Relaxed structures: Fm-3m SrTe(100) on P21 HfZrO4(001) [ferroelectric hafnia (100)]

5 cells of SrTe(100) on 4 of HfZrO4(001), with [031] along [100]; the film is strained by −4.2% and −4.6% in the plane and +1.1% along its normal. The learned potential PET-MAD placed the film on the substrate, for up to three pairs of terminations. DFT then relaxed up to 6 Å on each side of the interface, with the rest of the substrate held and the rest of the film rigid, and the same atoms of each slab alone.

The interface (32 Hf, 128 O, 30 Sr, 30 Te and 32 Zr atoms), relaxed in r2SCAN+rVV10:
252
Lattice="10.0787 0 0 0 10.1206 0 0 0 53.76" pbc="T T F"
O 5.006 1.251 6.921
O 10.046 1.251 6.921
O 5.006 6.311 6.921
O 10.046 6.311 6.921
O 2.551 3.938 7.095
O 7.59 3.938 7.095
O 2.551 8.998 7.095
O 7.59 8.998 7.095
Zr 3.819 2.526 7.878
Zr 8.859 2.526 7.878
Zr 3.819 7.587 7.878
Zr 8.859 7.587 7.878
Zr 1.22 0.051 8.029
Zr 6.26 0.051 8.029
Zr 1.22 5.111 8.029
Zr 6.26 5.111 8.029
O 2.286 1.614 8.732
O 7.326 1.614 8.732
O 2.286 6.674 8.732
O 7.326 6.674 8.732
O 4.958 3.786 9.002
O 9.998 3.786 9.002
O 4.958 8.847 9.002
O 9.998 8.847 9.002
O 4.916 1.265 9.525
O 9.955 1.265 9.525
O 4.916 6.325 9.525
O 9.955 6.325 9.525
O 2.312 4.186 9.849
O 7.351 4.186 9.849
O 2.312 9.246 9.849
O 7.351 9.246 9.849
Hf 1.201 2.529 10.456
Hf 6.24 2.529 10.456
Hf 1.201 7.589 10.456
Hf 6.24 7.589 10.456
Hf 3.86 0.02 10.774
Hf 8.899 0.02 10.774
Hf 3.86 5.081 10.774
Hf 8.899 5.081 10.774
O 2.828 1.747 11.35
O 7.867 1.747 11.35
O 2.828 6.807 11.35
O 7.867 6.807 11.35
O 0.189 3.791 11.759
O 5.228 3.791 11.759
O 0.189 8.852 11.759
O 5.228 8.852 11.759
O 0.182 1.266 12.076
O 5.221 1.266 12.076
O 0.182 6.327 12.076
O 5.221 6.327 12.076
O 2.894 4.362 12.562
O 7.934 4.362 12.562
O 2.894 9.422 12.562
O 7.934 9.422 12.562
Zr 3.859 2.51 13.093
Zr 8.898 2.51 13.093
Zr 3.859 7.57 13.093
Zr 8.898 7.57 13.093
Zr 1.175 5.04 13.423
Zr 6.215 5.04 13.423
Zr 1.175 10.1 13.423
Zr 6.215 10.1 13.423
O 2.14 1.832 13.953
O 7.179 1.832 13.953
O 2.14 6.892 13.953
O 7.179 6.892 13.953
O 4.842 3.784 14.496
O 9.881 3.784 14.496
O 4.842 8.844 14.496
O 9.881 8.844 14.496
O 4.833 1.252 14.666
O 9.872 1.252 14.666
O 4.833 6.313 14.666
O 9.872 6.313 14.666
O 2.173 4.335 15.192
O 7.212 4.335 15.192
O 2.173 9.395 15.192
O 7.212 9.395 15.192
Hf 1.164 2.516 15.713
Hf 6.203 2.516 15.713
Hf 1.164 7.576 15.713
Hf 6.203 7.576 15.713
Hf 3.871 5.046 16.049
Hf 8.91 5.046 16.049
Hf 3.871 10.106 16.049
Hf 8.91 10.106 16.049
O 2.862 1.805 16.571
O 7.901 1.805 16.571
O 2.862 6.865 16.571
O 7.901 6.865 16.571
O 0.202 3.782 17.096
O 5.241 3.782 17.096
O 0.202 8.843 17.096
O 5.241 8.843 17.096
O 0.193 1.254 17.266
O 5.232 1.254 17.266
O 0.193 6.314 17.266
O 5.232 6.314 17.266
O 2.895 4.362 17.809
O 7.935 4.362 17.809
O 2.895 9.422 17.809
O 7.935 9.422 17.809
Zr 3.86 2.51 18.34
Zr 8.899 2.51 18.34
Zr 3.86 7.57 18.34
Zr 8.899 7.57 18.34
Zr 1.176 5.04 18.67
Zr 6.216 5.04 18.67
Zr 1.176 10.1 18.67
Zr 6.216 10.1 18.67
O 2.141 1.832 19.2
O 7.18 1.832 19.2
O 2.141 6.892 19.2
O 7.18 6.892 19.2
O 4.843 3.784 19.743
O 9.882 3.784 19.743
O 4.843 8.844 19.743
O 9.882 8.844 19.743
O 4.834 1.252 19.913
O 9.873 1.252 19.913
O 4.834 6.313 19.913
O 9.873 6.313 19.913
O 2.174 4.335 20.438
O 7.213 4.335 20.438
O 2.174 9.395 20.438
O 7.213 9.395 20.438
Hf 1.165 2.516 20.96
Hf 6.204 2.516 20.96
Hf 1.165 7.576 20.96
Hf 6.204 7.576 20.96
Hf 3.872 5.046 21.296
Hf 8.912 5.046 21.296
Hf 3.872 10.106 21.296
Hf 8.912 10.106 21.296
O 2.863 1.805 21.818
O 7.902 1.805 21.818
O 2.863 6.865 21.818
O 7.902 6.865 21.818
O 0.174 3.765 22.349
O 5.241 3.813 22.281
O 0.188 8.854 22.261
O 5.263 8.877 22.306
O 0.196 1.242 22.529
O 5.207 1.28 22.566
O 0.219 6.307 22.601
O 5.235 6.361 22.583
O 2.802 4.255 22.986
O 2.869 9.357 23.044
O 7.931 4.345 23.059
O 7.954 9.405 23.093
Zr 3.809 2.534 23.575
Zr 8.896 2.488 23.639
Zr 3.887 7.638 23.629
Zr 8.974 7.611 23.591
Zr 6.309 0.109 23.943
Zr 6.273 5.109 23.871
Zr 1.143 10.063 23.873
Zr 1.171 4.966 23.99
O 2.194 1.626 24.518
O 7.154 1.919 24.496
O 2.521 6.49 24.598
O 4.82 3.942 24.741
O 7.532 6.699 24.686
O 0.126 8.628 24.797
O 4.97 8.97 24.892
O 9.847 3.74 25.028
O 9.784 1.105 25.188
O 4.801 1.375 25.295
O 5.072 6.495 25.335
O 0.062 6.283 25.406
O 2.202 4.036 25.654
O 7.155 4.326 25.702
O 2.36 9.114 25.706
O 7.35 9.463 25.761
Hf 1.144 2.351 26.207
Hf 5.97 2.812 26.247
Hf 3.686 5.243 26.204
Hf 8.61 5.445 26.344
Hf 6.25 7.902 26.357
Hf 3.808 0.056 26.476
Hf 1.157 7.723 26.486
Hf 8.714 0.373 27.024
O 2.634 1.434 27.21
O 4.82 4.063 27.349
O 2.568 6.423 27.315
O 7.675 6.861 27.314
O 7.212 1.821 27.368
O 9.791 8.748 27.4
O 5.059 9.034 27.547
O 0.021 1.584 27.668
Te 9.996 4.508 28.657
Sr 8.949 7.459 29.568
Sr 6.956 3.239 29.703
Sr 3.028 5.362 29.715
Sr 1.087 1.288 29.783
Te 1.971 8.384 29.91
Te 8.058 0.259 30.045
Te 6.003 6.292 30.077
Sr 5.013 9.313 30.068
Te 4.032 2.261 30.161
Te 7.061 3.273 33.229
Te 2.934 5.318 33.224
Te 9.03 7.307 33.21
Sr 8.034 0.225 33.348
Te 0.954 1.309 33.256
Sr 5.994 6.298 33.317
Sr 1.954 8.368 33.259
Sr 4.006 2.288 33.36
Te 4.998 9.349 33.401
Sr 10.028 4.317 33.46
Te 8.013 0.252 36.684
Sr 0.957 1.264 36.684
Te 3.981 2.276 36.684
Sr 7.005 3.288 36.684
Te 10.028 4.301 36.684
Sr 2.973 5.313 36.684
Te 5.997 6.325 36.684
Sr 9.021 7.337 36.684
Te 1.965 8.349 36.684
Sr 4.989 9.361 36.684
Sr 8.013 0.252 40.06
Te 0.957 1.264 40.06
Sr 3.981 2.276 40.06
Te 7.005 3.288 40.06
Sr 10.028 4.301 40.06
Te 2.973 5.313 40.06
Sr 5.997 6.325 40.06
Te 9.021 7.337 40.06
Sr 1.965 8.349 40.06
Te 4.989 9.361 40.06
Te 8.018 0.251 43.396
Sr 0.962 1.264 43.445
Te 3.986 2.275 43.396
Sr 7.009 3.288 43.445
Te 10.033 4.299 43.396
Sr 2.978 5.312 43.445
Te 6.002 6.323 43.396
Sr 9.025 7.337 43.445
Te 1.97 8.347 43.396
Sr 4.993 9.361 43.445
Sr 8.02 0.251 46.681
Sr 3.988 2.275 46.681
Sr 10.036 4.3 46.681
Sr 6.004 6.324 46.681
Sr 1.973 8.348 46.681
Te 0.965 1.263 46.837
Te 7.012 3.287 46.837
Te 2.981 5.311 46.837
Te 9.028 7.335 46.837
Te 4.997 9.359 46.837

The strained slab of Fm-3m SrTe(100) alone (30 Sr and 30 Te atoms), relaxed in r2SCAN+rVV10:
60
Lattice="10.0787 0 0 0 10.1206 0 0 0 30.24" pbc="T T F"
Te 7.977 0.265 6.657
Te 3.946 2.289 6.654
Te 9.993 4.313 6.663
Te 5.964 6.337 6.655
Te 1.931 8.361 6.655
Sr 0.923 1.274 6.81
Sr 6.971 3.299 6.813
Sr 2.941 5.324 6.809
Sr 8.987 7.348 6.812
Sr 4.954 9.372 6.809
Sr 7.979 0.263 10.042
Sr 3.948 2.288 10.04
Sr 9.996 4.31 10.04
Sr 5.962 6.336 10.041
Sr 1.931 8.359 10.041
Te 0.923 1.277 10.095
Te 6.97 3.302 10.096
Te 2.939 5.326 10.094
Te 8.985 7.35 10.095
Te 4.953 9.374 10.094
Te 7.977 0.262 13.432
Sr 0.922 1.274 13.432
Te 3.946 2.286 13.432
Sr 6.969 3.298 13.432
Te 9.993 4.31 13.432
Sr 2.938 5.322 13.432
Te 5.961 6.335 13.432
Sr 8.985 7.347 13.432
Te 1.93 8.359 13.432
Sr 4.954 9.371 13.432
Sr 7.977 0.262 16.808
Te 0.922 1.274 16.808
Sr 3.946 2.286 16.808
Te 6.969 3.298 16.808
Sr 9.993 4.31 16.808
Te 2.938 5.322 16.808
Sr 5.961 6.335 16.808
Te 8.985 7.347 16.808
Sr 1.93 8.359 16.808
Te 4.954 9.371 16.808
Te 7.982 0.261 20.145
Te 3.95 2.285 20.145
Te 9.998 4.309 20.145
Te 5.966 6.333 20.145
Te 1.935 8.357 20.145
Sr 0.926 1.274 20.194
Sr 6.974 3.298 20.194
Sr 2.942 5.322 20.194
Sr 8.989 7.346 20.194
Sr 4.958 9.37 20.194
Sr 7.984 0.261 23.43
Sr 3.953 2.285 23.43
Sr 10 4.309 23.43
Sr 5.969 6.333 23.43
Sr 1.937 8.357 23.43
Te 0.93 1.272 23.586
Te 6.977 3.296 23.586
Te 2.945 5.321 23.586
Te 8.993 7.345 23.586
Te 4.961 9.369 23.586

The interface (32 Hf, 128 O, 30 Sr, 30 Te and 32 Zr atoms), relaxed in r2SCAN+rVV10:
252
Lattice="10.0787 0 0 0 10.1206 0 0 0 53.76" pbc="T T F"
O 0.007 1.216 6.935
O 5.047 1.216 6.935
O 0.007 6.276 6.935
O 5.047 6.276 6.935
O 2.485 3.902 7.125
O 7.525 3.902 7.125
O 2.485 8.962 7.125
O 7.525 8.962 7.125
Hf 1.207 2.496 7.864
Hf 6.246 2.496 7.864
Hf 1.207 7.556 7.864
Hf 6.246 7.556 7.864
Hf 3.809 0.032 8.047
Hf 8.849 0.032 8.047
Hf 3.809 5.092 8.047
Hf 8.849 5.092 8.047
O 2.71 1.572 8.731
O 7.749 1.572 8.731
O 2.71 6.633 8.731
O 7.749 6.633 8.731
O 0.101 3.769 8.972
O 5.141 3.769 8.972
O 0.101 8.83 8.972
O 5.141 8.83 8.972
O 0.096 1.246 9.518
O 5.136 1.246 9.518
O 0.096 6.306 9.518
O 5.136 6.306 9.518
O 2.776 4.206 9.86
O 7.816 4.206 9.86
O 2.776 9.267 9.86
O 7.816 9.267 9.86
Zr 3.832 2.51 10.475
Zr 8.871 2.51 10.475
Zr 3.832 7.57 10.475
Zr 8.871 7.57 10.475
Zr 1.189 0.005 10.766
Zr 6.229 0.005 10.766
Zr 1.189 5.065 10.766
Zr 6.229 5.065 10.766
O 2.172 1.769 11.356
O 7.212 1.769 11.356
O 2.172 6.83 11.356
O 7.212 6.83 11.356
O 4.861 3.786 11.79
O 9.9 3.786 11.79
O 4.861 8.846 11.79
O 9.9 8.846 11.79
O 4.843 1.26 12.094
O 9.882 1.26 12.094
O 4.843 6.321 12.094
O 9.882 6.321 12.094
O 2.172 4.335 12.572
O 7.211 4.335 12.572
O 2.172 9.395 12.572
O 7.211 9.395 12.572
Hf 1.163 2.516 13.094
Hf 6.202 2.516 13.094
Hf 1.163 7.576 13.094
Hf 6.202 7.576 13.094
Hf 3.87 5.046 13.43
Hf 8.909 5.046 13.43
Hf 3.87 10.106 13.43
Hf 8.909 10.106 13.43
O 2.861 1.805 13.952
O 7.9 1.805 13.952
O 2.861 6.865 13.952
O 7.9 6.865 13.952
O 0.201 3.782 14.477
O 5.24 3.782 14.477
O 0.201 8.843 14.477
O 5.24 8.843 14.477
O 0.192 1.254 14.647
O 5.231 1.254 14.647
O 0.192 6.314 14.647
O 5.231 6.314 14.647
O 2.894 4.362 15.19
O 7.934 4.362 15.19
O 2.894 9.422 15.19
O 7.934 9.422 15.19
Zr 3.859 2.51 15.72
Zr 8.898 2.51 15.72
Zr 3.859 7.57 15.72
Zr 8.898 7.57 15.72
Zr 1.175 5.04 16.051
Zr 6.215 5.04 16.051
Zr 1.175 10.1 16.051
Zr 6.215 10.1 16.051
O 2.14 1.832 16.581
O 7.179 1.832 16.581
O 2.14 6.892 16.581
O 7.179 6.892 16.581
O 4.842 3.784 17.124
O 9.881 3.784 17.124
O 4.842 8.844 17.124
O 9.881 8.844 17.124
O 4.833 1.252 17.294
O 9.872 1.252 17.294
O 4.833 6.313 17.294
O 9.872 6.313 17.294
O 2.173 4.335 17.819
O 7.212 4.335 17.819
O 2.173 9.395 17.819
O 7.212 9.395 17.819
Hf 1.164 2.516 18.341
Hf 6.203 2.516 18.341
Hf 1.164 7.576 18.341
Hf 6.203 7.576 18.341
Hf 3.871 5.046 18.677
Hf 8.91 5.046 18.677
Hf 3.871 10.106 18.677
Hf 8.91 10.106 18.677
O 2.862 1.805 19.199
O 7.901 1.805 19.199
O 2.862 6.865 19.199
O 7.901 6.865 19.199
O 0.202 3.782 19.724
O 5.241 3.782 19.724
O 0.202 8.843 19.724
O 5.241 8.843 19.724
O 0.193 1.254 19.894
O 5.232 1.254 19.894
O 0.193 6.314 19.894
O 5.232 6.314 19.894
O 2.895 4.362 20.437
O 7.935 4.362 20.437
O 2.895 9.422 20.437
O 7.935 9.422 20.437
Zr 3.86 2.51 20.967
Zr 8.899 2.51 20.967
Zr 3.86 7.57 20.967
Zr 8.899 7.57 20.967
Zr 1.176 5.04 21.297
Zr 6.216 5.04 21.297
Zr 1.176 10.1 21.297
Zr 6.216 10.1 21.297
O 2.141 1.832 21.828
O 7.18 1.832 21.828
O 2.141 6.892 21.828
O 7.18 6.892 21.828
O 4.853 3.783 22.323
O 9.897 3.781 22.315
O 4.851 8.858 22.297
O 9.898 8.855 22.295
O 4.825 6.314 22.586
O 9.858 6.313 22.581
O 4.878 1.244 22.671
O 9.901 1.245 22.666
O 2.204 4.273 23.044
O 7.245 4.258 23.034
O 2.19 9.375 23.084
O 7.235 9.363 23.076
Hf 1.244 2.509 23.627
Hf 6.275 2.52 23.624
Hf 1.102 7.619 23.598
Hf 6.138 7.633 23.604
Hf 3.869 5.007 23.91
Hf 8.915 4.997 23.896
Hf 8.835 0.048 23.987
Hf 3.793 0.054 23.982
O 2.881 1.804 24.544
O 7.627 6.601 24.544
O 2.63 6.658 24.511
O 7.856 1.747 24.589
O 0.211 3.768 24.837
O 5.249 3.762 24.866
O 0.004 8.837 24.855
O 5.037 8.854 24.86
O 0.009 6.316 25.215
O 5.059 6.371 25.219
O 0.156 1.199 25.507
O 5.223 1.227 25.618
O 7.968 4.136 25.67
O 2.947 4.24 25.703
O 7.635 9.246 25.736
O 2.645 9.319 25.728
Zr 6.399 5.218 26.246
Zr 3.731 7.662 26.236
Zr 8.777 7.651 26.237
Zr 1.328 5.172 26.298
Zr 9.033 2.631 26.438
Zr 3.985 2.652 26.491
Zr 1.185 10.1 26.793
Zr 6.236 0.008 26.878
O 2.402 1.643 27.233
O 2.255 6.723 27.165
O 7.57 6.444 27.286
O 7.868 1.312 27.431
O 0.442 3.78 27.392
O 5.192 4.271 27.441
O 10.069 8.491 27.463
O 4.843 8.757 27.524
Te 4.978 1.768 29.322
Sr 1.79 3.013 29.52
Sr 5.906 5.001 29.817
Sr 10.069 7.128 29.754
Te 1.062 0.019 29.893
Sr 8.065 1.073 29.996
Te 7.093 8.195 29.99
Sr 4.049 8.888 29.968
Te 8.885 4.094 30.061
Te 2.929 5.906 30.161
Te 1.942 2.972 33.223
Te 7.976 0.996 33.324
Sr 4.945 1.99 33.332
Sr 9.008 4.038 33.322
Te 5.965 5.008 33.275
Te 10.014 7.075 33.273
Sr 6.994 8.057 33.301
Te 3.96 9.075 33.301
Sr 0.934 10.092 33.331
Sr 2.936 6.005 33.372
Sr 7.981 0.972 36.673
Te 4.957 1.984 36.673
Sr 1.934 2.996 36.673
Te 8.989 4.008 36.673
Sr 5.965 5.02 36.673
Te 2.942 6.032 36.673
Sr 9.997 7.044 36.673
Te 6.973 8.056 36.673
Sr 3.95 9.068 36.673
Te 0.926 10.08 36.673
Te 7.981 0.972 40.049
Sr 4.957 1.984 40.049
Te 1.934 2.996 40.049
Sr 8.989 4.008 40.049
Te 5.965 5.02 40.049
Sr 2.942 6.032 40.049
Te 9.997 7.044 40.049
Sr 6.973 8.056 40.049
Te 3.95 9.068 40.049
Sr 0.926 10.08 40.049
Sr 7.986 0.972 43.434
Te 4.962 1.985 43.386
Sr 1.938 2.996 43.434
Te 8.994 4.009 43.386
Sr 5.97 5.02 43.434
Te 2.947 6.033 43.386
Sr 10.001 7.044 43.434
Te 6.978 8.058 43.386
Sr 3.954 9.068 43.434
Te 0.931 10.082 43.386
Sr 4.965 1.985 46.671
Sr 8.996 4.009 46.671
Sr 2.949 6.033 46.671
Sr 6.981 8.057 46.671
Sr 0.933 10.081 46.671
Te 7.989 0.973 46.827
Te 1.941 2.998 46.827
Te 5.973 5.022 46.827
Te 10.005 7.046 46.827
Te 3.957 9.07 46.827
